Relaxed structures: PdAl3

One point defect at a time was put into PdAl3: Al vacancy (site 1 of 2); Al vacancy (site 2 of 2); Pd vacancy. The perfect cell has 32 atoms. Its lattice was held, and the atoms relaxed.

PdAl3 (Pnma), relaxed in r2SCAN:
{"group": "Pnma", "cell": {"a": 6.708, "b": 7.718, "c": 5.015}, "sites": [["Al", "4c", 0.0165, 0.25, 0.4347], ["Al", "8d", 0.1686, 0.5458, 0.1575], ["Pd", "4c", 0.1311, 0.25, 0.9495]]}

PdAl3 (Pnma), relaxed in PBEsol:
{"group": "Pnma", "cell": {"a": 6.701, "b": 7.701, "c": 5.0}, "sites": [["Al", "4c", 0.0099, 0.25, 0.4291], ["Al", "8d", 0.1716, 0.5468, 0.1511], ["Pd", "4c", 0.1288, 0.25, 0.9459]]}

A neutral Al vacancy (site 1 of 2) in PdAl3 (Pnma), 32-atom cell, relaxed in r2SCAN:
31
Lattice="-6.7079 0 -5.0149 6.7079 0 -5.0149 0 -7.7178 5.0149" pbc="T T T"
Al -0.117 -1.893 -7.864
Al -2.234 -0.35 -6.78
Al 1.116 -3.474 -5.795
Al 1.121 -0.353 -5.755
Pd -0.905 -1.945 -5.276
Pd 0.941 -5.788 -4.842
Al 3.255 -1.959 -4.684
Al -3.453 -1.9 -4.684
Al -1.024 -7.29 -4.151
Al -1.024 -4.286 -4.151
Al 2.177 -7.277 -3.253
Al 2.177 -4.3 -3.253
Al -4.522 -4.145 -3.277
Pd -2.596 -5.788 -2.848
Pd 4.262 -5.788 -2.76
Al -0.117 -1.966 -2.849
Pd 2.456 -1.988 -2.257
Pd -4.252 -1.871 -2.257
Al -2.234 -3.509 -1.766
Al 4.508 -3.506 -1.732
Al -2.2 -0.353 -1.732
Al 1.116 -0.385 -0.78
Al 1.121 -3.506 -0.74
Al -3.211 -5.788 -0.363
Al 3.429 -5.788 -0.36
Pd -0.905 -1.914 -0.261
Pd 0.938 -5.788 0.319
Al -1.112 -7.346 0.75
Al -1.112 -4.23 0.75
Al 2.186 -7.431 1.738
Al 0.123 -5.788 2.821

A neutral Al vacancy (site 1 of 2) in PdAl3 (Pnma), 32-atom cell, relaxed in PBEsol:
31
Lattice="-6.7014 0 -4.9998 6.7014 0 -4.9998 0 -7.7008 4.9998" pbc="T T T"
Al -0.08 -1.905 -7.863
Al -2.214 -0.358 -6.784
Al 1.142 -3.458 -5.747
Al 1.124 -0.352 -5.724
Pd -0.888 -1.943 -5.274
Pd 0.931 -5.776 -4.825
Al -3.409 -1.908 -4.642
Al 3.293 -1.943 -4.642
Al -1.034 -7.274 -4.158
Al -1.034 -4.277 -4.158
Al 2.145 -7.252 -3.208
Al 2.145 -4.3 -3.208
Al -4.529 -4.156 -3.242
Al -0.08 -1.945 -2.863
Pd -2.59 -5.776 -2.849
Pd 4.238 -5.776 -2.765
Pd 2.467 -1.98 -2.237
Pd -4.234 -1.871 -2.237
Al -2.214 -3.492 -1.785
Al 4.514 -3.496 -1.747
Al -2.188 -0.354 -1.747
Al 1.124 -3.498 -0.724
Al 1.142 -0.392 -0.747
Al -3.25 -5.776 -0.389
Al 3.393 -5.776 -0.372
Pd -0.888 -1.908 -0.274
Pd 0.911 -5.776 0.324
Al -1.138 -7.325 0.721
Al -1.138 -4.227 0.721
Al 2.173 -7.395 1.758
Al 0.076 -5.776 2.83

A neutral Al vacancy (site 2 of 2) in PdAl3 (Pnma), 32-atom cell, relaxed in r2SCAN:
31
Lattice="-6.7079 0 -5.0149 6.7079 0 -5.0149 0 -7.7178 5.0149" pbc="T T T"
Al -0.095 -1.915 -7.885
Al -2.223 -0.36 -6.731
Al 1.166 -3.514 -5.807
Al 1.145 -0.398 -5.779
Pd -0.854 -1.942 -5.262
Pd 0.895 -5.794 -4.735
Al -3.485 -1.968 -4.741
Al 3.221 -1.938 -4.67
Al -1.141 -7.315 -4.236
Al -1.134 -4.238 -4.248
Al -4.552 -4.204 -3.356
Al 2.233 -7.31 -3.258
Al 2.192 -4.201 -3.203
Pd 4.281 -5.757 -2.773
Al -0.039 -2.106 -2.763
Pd -2.501 -5.79 -2.748
Pd -4.244 -1.917 -2.318
Pd 2.476 -1.917 -2.227
Al 0.036 -5.725 -2.101
Al 4.499 -3.472 -1.757
Al -2.226 -0.354 -1.756
Al -2.259 -3.493 -1.73
Al 1.098 -0.38 -0.783
Al 3.409 -5.715 -0.355
Al -3.247 -5.745 -0.3
Pd -0.963 -1.883 -0.251
Pd 0.898 -5.845 0.242
Al -0.979 -4.221 0.702
Al -1.114 -7.386 0.79
Al 2.22 -7.379 1.729
Al 0.136 -5.779 2.842

A neutral Al vacancy (site 2 of 2) in PdAl3 (Pnma), 32-atom cell, relaxed in PBEsol:
31
Lattice="-6.7014 0 -4.9998 6.7014 0 -4.9998 0 -7.7008 4.9998" pbc="T T T"
Al -0.055 -1.896 -7.885
Al -2.204 -0.362 -6.738
Al 1.184 -3.499 -5.757
Al 1.173 -0.413 -5.723
Pd -0.84 -1.938 -5.259
Pd 0.88 -5.778 -4.7
Al -3.437 -1.966 -4.704
Al 3.27 -1.945 -4.615
Al -1.167 -7.293 -4.257
Al -1.157 -4.236 -4.269
Al -4.572 -4.191 -3.339
Al 2.215 -7.289 -3.219
Al 2.161 -4.212 -3.128
Pd -2.518 -5.773 -2.757
Pd 4.268 -5.744 -2.785
Al -0.003 -2.089 -2.782
Pd -4.226 -1.915 -2.294
Pd 2.488 -1.917 -2.198
Al -0.01 -5.722 -2.073
Al -2.241 -3.472 -1.761
Al 4.524 -3.454 -1.792
Al -2.207 -0.361 -1.778
Al 1.119 -0.389 -0.741
Al 3.366 -5.702 -0.387
Al -3.287 -5.727 -0.322
Pd -0.94 -1.882 -0.271
Pd 0.886 -5.833 0.25
Al -0.988 -4.212 0.675
Al -1.125 -7.36 0.758
Al 2.195 -7.357 1.758
Al 0.099 -5.77 2.862

A neutral Pd vacancy in PdAl3 (Pnma), 32-atom cell, relaxed in r2SCAN:
31
Lattice="-6.7079 0 -5.0149 6.7079 0 -5.0149 0 -7.7178 5.0149" pbc="T T T"
Al -0.099 -1.958 -7.866
Al -2.21 -0.39 -6.789
Al 1.18 -3.636 -5.785
Al 1.153 -0.361 -5.762
Pd -0.879 -1.949 -5.302
Al 3.265 -1.96 -4.658
Al -3.443 -1.899 -4.658
Al -0.978 -7.33 -4.239
Al -0.978 -4.247 -4.239
Al 2.062 -7.31 -3.342
Al 2.062 -4.266 -3.342
Al -4.497 -4.267 -3.203
Al -0.099 -1.9 -2.851
Pd -2.385 -5.788 -2.806
Pd 4.16 -5.788 -2.845
Pd -4.263 -1.926 -2.239
Pd 2.445 -1.933 -2.239
Al 0.136 -5.788 -2.11
Al -2.21 -3.469 -1.775
Al 4.452 -3.526 -1.75
Al -2.256 -0.333 -1.75
Al 1.18 -0.223 -0.77
Al 1.153 -3.498 -0.747
Al -3.35 -5.788 -0.395
Al 3.512 -5.788 -0.327
Pd -0.879 -1.91 -0.287
Pd 0.895 -5.788 0.297
Al -1.138 -7.35 0.748
Al -1.138 -4.227 0.748
Al 2.211 -7.31 1.811
Al 0.064 -5.788 2.956

A neutral Pd vacancy in PdAl3 (Pnma), 32-atom cell, relaxed in PBEsol:
31
Lattice="-6.7014 0 -4.9998 6.7014 0 -4.9998 0 -7.7008 4.9998" pbc="T T T"
Al -0.057 -1.959 -7.873
Al -2.184 -0.4 -6.802
Al 1.193 -3.618 -5.735
Al 1.169 -0.371 -5.714
Al -5.508 -0.233 -5.735
Pd -0.86 -1.951 -5.304
Al 3.309 -1.953 -4.614
Al -3.393 -1.897 -4.614
Al -1 -7.293 -4.267
Al -1 -4.258 -4.267
Al 2.048 -7.282 -3.298
Al 2.048 -4.269 -3.298
Al -4.51 -4.26 -3.169
Pd 4.148 -5.776 -2.85
Al -0.057 -1.892 -2.873
Pd -2.403 -5.776 -2.809
Pd -4.246 -1.922 -2.216
Pd 2.456 -1.929 -2.216
Al 0.088 -5.776 -2.072
Al -2.184 -3.451 -1.802
Al 4.456 -3.509 -1.775
Al -2.245 -0.342 -1.775
Al 1.169 -3.48 -0.714
Al -3.399 -5.776 -0.411
Al 3.449 -5.776 -0.359
Pd -0.86 -1.899 -0.304
Pd 0.883 -5.776 0.312
Al -1.15 -7.328 0.72
Al -1.15 -4.223 0.72
Al 2.192 -7.291 1.831
Al 0.03 -5.776 2.995
